Relaxed structures from a DFT study of the reaction Me* + H* → CH4 (ligand's removal by adsorbed hydrogen; following CH4 → Me* + H*) on bare Ru(0001)

They can include metastable forms and reference structures, such as a clean host or a free molecule. Learned potentials proposed many of the starting structures, and made any amorphous part.

A slab (CH4Ru64), relaxed in r2SCAN+rVV10 with the first 32 atoms held:
69
Lattice="10.788 0 0 -5.394 9.3427 0 0 0 22.5" pbc="T T F"
Ru 0 1.557 6
Ru 2.697 1.557 6
Ru 5.394 1.557 6
Ru 8.091 1.557 6
Ru -1.348 3.893 6
Ru 1.349 3.893 6
Ru 4.046 3.893 6
Ru 6.743 3.893 6
Ru -2.697 6.229 6
Ru 0 6.229 6
Ru 2.697 6.229 6
Ru 5.394 6.229 6
Ru -4.045 8.564 6
Ru -1.348 8.564 6
Ru 1.349 8.564 6
Ru 4.046 8.564 6
Ru 1.349 0.779 8.126
Ru 4.045 0.779 8.126
Ru 6.743 0.779 8.126
Ru 9.44 0.779 8.126
Ru 0 3.114 8.126
Ru 2.697 3.114 8.126
Ru 5.394 3.114 8.126
Ru 8.091 3.114 8.126
Ru -1.348 5.45 8.126
Ru 1.349 5.45 8.126
Ru 4.046 5.45 8.126
Ru 6.743 5.45 8.126
Ru -2.697 7.786 8.126
Ru 0 7.786 8.126
Ru 2.697 7.786 8.126
Ru 5.394 7.786 8.126
Ru -0.004 1.553 10.246
Ru 2.694 1.558 10.25
Ru 8.09 1.558 10.247
Ru 6.741 3.895 10.247
Ru -2.704 6.231 10.245
Ru 2.698 6.231 10.223
Ru -1.35 8.564 10.25
Ru 5.393 1.559 10.255
Ru -1.35 3.894 10.252
Ru 1.343 3.895 10.26
Ru 4.047 3.896 10.254
Ru -0.001 6.226 10.26
Ru 5.394 6.225 10.255
Ru -4.045 8.567 10.254
Ru 1.35 8.568 10.254
Ru 4.041 8.57 10.255
Ru 1.345 0.787 12.299
Ru 4.047 0.783 12.299
Ru 6.738 0.785 12.296
Ru 9.435 0.789 12.297
Ru -0.01 3.096 12.317
Ru 2.703 3.079 12.296
Ru 5.395 3.115 12.295
Ru 8.075 3.109 12.302
Ru 6.745 5.448 12.297
Ru -1.373 5.457 12.317
Ru 4.039 5.452 12.341
Ru -2.695 7.783 12.3
Ru -0.03 7.813 12.296
Ru 2.694 7.786 12.34
Ru 5.424 7.804 12.292
Ru 1.367 5.463 12.365
H -0.015 4.663 13.374
C 2.768 6.272 14.03
H 3.691 5.78 14.429
H 2.801 7.324 14.415
H 1.917 5.786 14.54

A slab (CH4Ru64), relaxed in r2SCAN+rVV10 with the first 32 atoms held:
69
Lattice="10.788 0 0 -5.394 9.3427 0 0 0 22.5" pbc="T T F"
Ru 0 1.557 6
Ru 2.697 1.557 6
Ru 5.394 1.557 6
Ru 8.091 1.557 6
Ru -1.348 3.893 6
Ru 1.349 3.893 6
Ru 4.046 3.893 6
Ru 6.743 3.893 6
Ru -2.697 6.229 6
Ru 0 6.229 6
Ru 2.697 6.229 6
Ru 5.394 6.229 6
Ru -4.045 8.564 6
Ru -1.348 8.564 6
Ru 1.349 8.564 6
Ru 4.046 8.564 6
Ru 1.349 0.779 8.126
Ru 4.045 0.779 8.126
Ru 6.743 0.779 8.126
Ru 9.44 0.779 8.126
Ru 0 3.114 8.126
Ru 2.697 3.114 8.126
Ru 5.394 3.114 8.126
Ru 8.091 3.114 8.126
Ru -1.348 5.45 8.126
Ru 1.349 5.45 8.126
Ru 4.046 5.45 8.126
Ru 6.743 5.45 8.126
Ru -2.697 7.786 8.126
Ru 0 7.786 8.126
Ru 2.697 7.786 8.126
Ru 5.394 7.786 8.126
Ru 5.393 1.554 10.249
Ru 8.089 1.554 10.249
Ru -1.348 3.896 10.249
Ru 1.346 3.884 10.248
Ru 4.041 3.897 10.249
Ru 6.74 3.895 10.249
Ru -1.36 8.569 10.245
Ru 1.346 8.572 10.248
Ru 4.052 8.569 10.246
Ru -0.007 1.559 10.253
Ru 2.699 1.559 10.253
Ru -2.696 6.231 10.254
Ru -0.005 6.226 10.251
Ru 2.698 6.227 10.252
Ru 5.389 6.232 10.254
Ru -4.047 8.559 10.26
Ru 1.346 0.767 12.301
Ru 4.035 0.793 12.296
Ru 6.739 0.821 12.295
Ru 9.443 0.793 12.297
Ru -0.029 3.093 12.326
Ru 2.721 3.093 12.326
Ru 5.385 3.115 12.297
Ru 8.092 3.116 12.297
Ru -1.39 5.439 12.3
Ru 4.083 5.439 12.3
Ru 6.739 5.449 12.302
Ru -2.708 7.787 12.302
Ru 0.013 7.775 12.322
Ru 2.676 7.776 12.322
Ru 5.4 7.787 12.302
Ru 1.345 5.495 12.358
H 1.346 3.868 13.347
C 1.349 7.065 14.036
H 0.457 7.627 14.413
H 2.24 7.629 14.412
H 1.35 6.102 14.575

A slab (CH4Ru64), relaxed in r2SCAN+rVV10 with the first 32 atoms held:
69
Lattice="10.788 0 0 -5.394 9.3427 0 0 0 22.5" pbc="T T F"
Ru 0 1.557 6
Ru 2.697 1.557 6
Ru 5.394 1.557 6
Ru 8.091 1.557 6
Ru -1.348 3.893 6
Ru 1.348 3.893 6
Ru 4.045 3.893 6
Ru 6.743 3.893 6
Ru -2.697 6.228 6
Ru 0 6.228 6
Ru 2.697 6.228 6
Ru 5.394 6.228 6
Ru -4.045 8.564 6
Ru -1.348 8.564 6
Ru 1.348 8.564 6
Ru 4.045 8.564 6
Ru 1.348 0.779 8.126
Ru 4.045 0.779 8.126
Ru 6.743 0.779 8.126
Ru 9.44 0.779 8.126
Ru 0 3.114 8.126
Ru 2.697 3.114 8.126
Ru 5.394 3.114 8.126
Ru 8.091 3.114 8.126
Ru -1.348 5.45 8.126
Ru 1.348 5.45 8.126
Ru 4.045 5.45 8.126
Ru 6.743 5.45 8.126
Ru -2.697 7.786 8.126
Ru 0 7.786 8.126
Ru 2.697 7.786 8.126
Ru 5.394 7.786 8.126
Ru -1.348 3.892 10.242
Ru 1.345 3.886 10.249
Ru 6.741 3.893 10.248
Ru 2.699 6.227 10.25
Ru 5.388 6.232 10.249
Ru -4.053 8.564 10.242
Ru 1.348 8.569 10.25
Ru 4.053 8.572 10.246
Ru -0.005 1.561 10.26
Ru 2.699 1.559 10.256
Ru 5.393 1.552 10.252
Ru 8.089 1.554 10.255
Ru 4.039 3.896 10.25
Ru -2.693 6.231 10.258
Ru -0.007 6.227 10.261
Ru -1.357 8.568 10.254
Ru 1.349 0.784 12.3
Ru 4.041 0.799 12.303
Ru 6.735 0.816 12.302
Ru 9.444 0.79 12.301
Ru -0.006 3.108 12.3
Ru 2.698 3.104 12.299
Ru 5.391 3.115 12.297
Ru 8.086 3.116 12.299
Ru -1.389 5.418 12.322
Ru 4.076 5.432 12.293
Ru 6.727 5.447 12.3
Ru 1.356 5.467 12.332
Ru -2.731 7.793 12.32
Ru 2.679 7.776 12.322
Ru 5.405 7.783 12.296
Ru 0.038 7.786 12.361
H -1.407 7.003 13.351
C 1.427 7.017 14.036
H 1.415 5.961 14.412
H 2.369 7.468 14.432
H 0.601 7.534 14.556

A slab (CH4Ru64), relaxed in r2SCAN+rVV10 with the first 32 atoms held:
69
Lattice="10.788 0 0 -5.394 9.3427 0 0 0 22.5" pbc="T T F"
Ru 0 1.557 6
Ru 2.697 1.557 6
Ru 5.394 1.557 6
Ru 8.091 1.557 6
Ru -1.348 3.893 6
Ru 1.349 3.893 6
Ru 4.046 3.893 6
Ru 6.743 3.893 6
Ru -2.697 6.229 6
Ru 0 6.229 6
Ru 2.697 6.229 6
Ru 5.394 6.229 6
Ru -4.045 8.564 6
Ru -1.348 8.564 6
Ru 1.349 8.564 6
Ru 4.046 8.564 6
Ru 1.349 0.779 8.126
Ru 4.045 0.779 8.126
Ru 6.743 0.779 8.126
Ru 9.44 0.779 8.126
Ru 0 3.114 8.126
Ru 2.697 3.114 8.126
Ru 5.394 3.114 8.126
Ru 8.091 3.114 8.126
Ru -1.348 5.45 8.126
Ru 1.349 5.45 8.126
Ru 4.046 5.45 8.126
Ru 6.743 5.45 8.126
Ru -2.697 7.786 8.126
Ru 0 7.786 8.126
Ru 2.697 7.786 8.126
Ru 5.394 7.786 8.126
Ru -0.006 1.554 10.243
Ru 8.089 1.554 10.249
Ru 6.739 3.896 10.248
Ru -2.699 6.233 10.242
Ru -1.359 8.57 10.249
Ru 1.346 8.572 10.25
Ru 4.053 8.571 10.247
Ru 2.698 1.561 10.256
Ru 5.391 1.554 10.25
Ru -1.346 3.898 10.258
Ru 1.345 3.887 10.253
Ru 4.038 3.899 10.251
Ru -0.006 6.226 10.261
Ru 2.698 6.23 10.25
Ru 5.388 6.231 10.255
Ru -4.047 8.561 10.259
Ru 1.35 0.782 12.3
Ru 4.035 0.792 12.299
Ru 6.738 0.82 12.294
Ru 9.441 0.794 12.296
Ru -0.014 3.086 12.32
Ru 2.709 3.105 12.302
Ru 5.389 3.117 12.297
Ru 8.076 3.109 12.299
Ru -1.4 5.438 12.322
Ru 4.071 5.429 12.3
Ru 6.739 5.451 12.3
Ru -2.709 7.787 12.3
Ru 0.013 7.79 12.331
Ru 2.678 7.782 12.323
Ru 5.403 7.788 12.301
Ru 1.362 5.491 12.364
H -0.032 4.627 13.351
C 1.395 7.068 14.034
H 0.478 7.59 14.411
H 2.261 7.663 14.419
H 1.433 6.101 14.568
